Relaxed structures: Pnma BiF3(010) on Fm-3m NaF(100)

2 cells of BiF3(010) on 6 of NaF(100), with [001] along [001]; the film is strained by +4.0% and +0.6% in the plane and −1.4% along its normal. The learned potential PET-MAD placed the film on the substrate, for up to three pairs of terminations. DFT then relaxed up to 6 Å on each side of the interface, with the rest of the substrate held and the rest of the film rigid, and the same atoms of each slab alone.

The interface (24 Bi, 120 F and 48 Na atoms), relaxed in r2SCAN+rVV10:
192
Lattice="3.2144 3.2144 0 -9.6432 9.6432 0 0 0 51.84" pbc="T T F"
F -3.212 3.213 6.675
F 0.002 3.213 6.675
Na -1.607 4.819 6.711
Na 1.608 4.819 6.711
F -6.427 6.427 6.675
F -3.212 6.427 6.675
Na -4.821 8.033 6.711
Na -1.607 8.033 6.711
F -9.641 9.641 6.675
F -6.427 9.641 6.675
Na -8.035 11.248 6.711
Na -4.821 11.248 6.711
F -1.6 1.611 8.991
Na -3.209 3.217 8.985
Na 0.006 3.217 8.985
F -4.814 4.825 8.991
F -1.6 4.825 8.991
Na -6.423 6.432 8.985
Na -3.209 6.432 8.985
F -8.028 8.04 8.991
F -4.814 8.04 8.991
Na -9.637 9.646 8.985
Na -6.423 9.646 8.985
F -8.028 11.254 8.991
F 0 0 11.279
Na -1.607 1.607 11.279
Na 1.607 1.607 11.279
F -3.214 3.214 11.279
F 0 3.214 11.279
Na -4.822 4.822 11.279
Na -1.607 4.822 11.279
F -6.429 6.429 11.279
F -3.214 6.429 11.279
Na -8.036 8.036 11.279
Na -4.822 8.036 11.279
F -6.429 9.643 11.279
Na 0 0 13.552
F -1.607 1.607 13.552
F 1.607 1.607 13.552
Na -3.214 3.214 13.552
Na 0 3.214 13.552
F -4.822 4.822 13.552
F -1.607 4.822 13.552
Na -6.429 6.429 13.552
Na -3.214 6.429 13.552
F -8.036 8.036 13.552
F -4.822 8.036 13.552
Na -6.429 9.643 13.552
F 0 0 15.825
Na -1.607 1.607 15.825
Na 1.607 1.607 15.825
F -3.214 3.214 15.825
F 0 3.214 15.825
Na -4.822 4.822 15.825
Na -1.607 4.822 15.825
F -6.429 6.429 15.825
F -3.214 6.429 15.825
Na -8.036 8.036 15.825
Na -4.822 8.036 15.825
F -6.429 9.643 15.825
F -1.623 1.625 18.141
F 1.58 1.605 18.088
Na -3.202 3.225 18.137
Na 0.004 3.212 18.136
Na 3.199 3.2 18.097
F -4.789 4.819 18.148
F -1.597 4.833 18.128
Na -6.422 6.427 18.12
Na -3.204 6.449 18.136
F -4.805 8.025 18.109
Na -6.438 9.63 18.091
F -4.83 11.236 18.075
F 3.16 3.18 20.335
F -6.455 9.607 20.322
Na -4.855 11.222 20.343
Na 1.561 1.569 20.363
Na -1.577 4.85 20.361
F -6.409 6.418 20.389
Na -4.815 8.039 20.41
Na -1.591 1.592 20.467
F -0.045 3.261 20.487
Na -4.782 4.864 20.476
F -3.131 6.431 20.477
F -3.176 3.235 20.572
F -4.912 11.202 22.546
Na -6.51 9.587 22.598
F -8.131 11.121 22.555
F 1.647 4.773 22.716
F -4.682 4.899 22.718
Na -6.485 6.497 22.721
F -4.846 8.071 22.656
Na -6.482 12.719 22.66
Na -3.211 6.602 22.822
Na 0.102 3.117 22.885
Na -3.078 3.267 22.968
F -1.474 4.905 23.672
F -6.974 12.053 24.844
F -7.041 7.06 24.919
F -2.605 6.977 24.978
F -2.323 2.591 25.088
F 0.229 3.321 25.813
Bi -1.437 5.345 25.907
F -3.526 4.641 26.017
Bi -0.977 1.11 26.169
Bi -5.771 10.64 26.22
Bi -5.739 5.746 26.292
F -8.105 9.427 26.264
F -4.58 8.202 26.418
F -2.359 6.999 27.511
F -7.083 7.259 27.519
F -7.213 12.022 27.475
F 0.799 5.272 27.583
F -0.008 1.597 28.322
F -1.716 4.659 28.345
F -4.909 6.194 28.428
F -6.292 9.748 28.395
Bi -1.599 2.607 29.701
Bi -2.683 6.267 29.702
Bi -6.335 7.497 29.742
F -4.009 8.519 29.698
F -8.575 8.788 29.692
Bi -7.537 11.162 29.706
F 0.885 3.68 29.775
F -3.789 3.807 29.762
F -0.018 1.427 30.998
F -1.521 4.764 31.009
F -4.84 6.248 30.998
F -6.343 9.586 31.009
F -2.305 2.323 31.933
F -2.401 7.049 31.929
F -7.127 7.144 31.933
F -7.222 11.871 31.929
Bi -0.703 1.073 33.229
F 0.072 3.32 33.235
F -3.401 4.673 33.243
Bi -1.146 5.447 33.224
Bi -5.524 5.895 33.229
F -4.75 8.142 33.235
F -8.223 9.494 33.243
Bi -5.968 10.269 33.224
F 0.901 5.524 34.535
F -2.402 7.041 34.535
F -3.921 10.346 34.535
F -7.223 11.862 34.535
F 0.003 1.458 35.45
F -1.547 4.759 35.439
F -4.819 6.28 35.45
F -6.369 9.581 35.439
Bi -1.608 2.703 36.755
F 0.826 3.68 36.774
F -3.743 3.922 36.771
Bi -2.778 6.366 36.754
Bi -6.43 7.525 36.755
F -3.995 8.502 36.774
F -8.565 8.743 36.771
Bi -7.6 11.187 36.754
F -0.018 1.427 38.044
F -4.84 6.248 38.044
F -1.521 4.764 38.056
F -6.343 9.586 38.056
F -2.305 2.323 38.98
F -2.401 7.049 38.976
F -7.127 7.144 38.98
F -7.222 11.871 38.976
Bi -0.771 1.14 40.292
F 0.044 3.298 40.285
F -3.386 4.697 40.291
Bi -1.232 5.505 40.29
Bi -5.592 5.961 40.292
F -4.777 8.12 40.285
F -8.207 9.518 40.291
Bi -6.053 10.327 40.29
F -2.264 2.308 41.605
F -2.398 7.008 41.606
F -7.085 7.13 41.605
F -7.22 11.83 41.606
F -0.002 1.474 42.52
F -1.561 4.743 42.517
F -4.823 6.296 42.52
F -6.382 9.565 42.517
F 0.626 3.687 43.818
F -3.768 4.105 43.818
F -4.196 8.508 43.818
F -8.589 8.927 43.818
Bi -1.395 2.823 43.867
Bi -2.909 6.129 43.873
Bi -6.216 7.644 43.867
Bi -7.731 10.951 43.873
F -0.009 1.525 45.145
F -1.614 4.734 45.146
F -4.831 6.347 45.145
F -6.436 9.556 45.146

The strained slab of Pnma BiF3(010) alone (24 Bi and 72 F atoms), relaxed in r2SCAN+rVV10:
96
Lattice="3.2144 3.2144 0 -9.6432 9.6432 0 0 0 33.6" pbc="T T F"
F 0.909 5.452 6.694
F -2.31 7.055 6.699
F -3.914 10.268 6.694
F -7.133 11.875 6.695
Bi -0.9 0.918 7.958
F 0.289 3.306 8.033
F -3.373 4.462 8.029
Bi -5.722 5.742 7.964
Bi -0.989 5.653 7.963
F -4.531 8.126 8.035
F -8.195 9.284 8.02
Bi -5.809 10.474 7.958
F 0.908 5.517 9.297
F -2.375 7.06 9.297
F -3.919 10.339 9.302
F -7.191 11.882 9.293
F -0.066 1.433 10.187
F -1.514 4.811 10.197
F -4.886 6.257 10.192
F -6.334 9.629 10.187
Bi -1.534 2.597 11.509
F 0.859 3.676 11.51
F -3.758 3.886 11.509
Bi -2.677 6.286 11.515
Bi -6.356 7.421 11.511
F -3.969 8.506 11.513
F -8.576 8.716 11.519
Bi -7.493 11.107 11.512
F -0.01 1.426 12.804
F -1.514 4.764 12.815
F -4.832 6.248 12.804
F -6.335 9.586 12.815
F -2.297 2.323 13.739
F -2.393 7.049 13.735
F -7.119 7.144 13.739
F -7.214 11.87 13.735
Bi -0.695 1.073 15.035
F 0.08 3.32 15.041
F -3.393 4.673 15.049
Bi -1.138 5.447 15.03
Bi -5.516 5.895 15.035
F -4.742 8.142 15.041
F -8.215 9.494 15.049
Bi -5.96 10.268 15.03
F -2.306 2.309 16.34
F -2.394 7.04 16.341
F -7.127 7.131 16.34
F -7.215 11.862 16.341
F -1.539 4.759 17.245
F -6.361 9.581 17.245
F 0.011 1.458 17.256
F -4.811 6.28 17.256
Bi -1.6 2.703 18.561
F 0.834 3.68 18.58
F -3.735 3.921 18.577
Bi -2.77 6.365 18.56
Bi -6.422 7.524 18.561
F -3.987 8.501 18.58
F -8.556 8.743 18.577
Bi -7.592 11.187 18.56
F -0.01 1.426 19.85
F -1.514 4.764 19.862
F -4.832 6.248 19.85
F -6.335 9.586 19.862
F -2.297 2.323 20.785
F -2.393 7.049 20.781
F -7.119 7.144 20.785
F -7.214 11.87 20.781
Bi -0.763 1.139 22.098
F 0.052 3.298 22.091
F -3.378 4.696 22.097
Bi -1.224 5.505 22.096
Bi -5.584 5.961 22.098
F -4.769 8.12 22.091
F -8.199 9.518 22.097
Bi -6.045 10.326 22.096
F -2.256 2.308 23.411
F -2.39 7.008 23.412
F -7.077 7.129 23.411
F -7.212 11.829 23.412
F 0.006 1.474 24.326
F -1.553 4.743 24.323
F -4.815 6.296 24.326
F -6.374 9.564 24.323
F 0.634 3.686 25.624
F -3.76 4.105 25.624
F -4.188 8.508 25.624
F -8.581 8.927 25.624
Bi -1.387 2.823 25.673
Bi -2.901 6.129 25.679
Bi -6.208 7.644 25.673
Bi -7.723 10.951 25.679
F -0.001 1.525 26.951
F -1.606 4.734 26.952
F -4.823 6.346 26.951
F -6.428 9.555 26.952
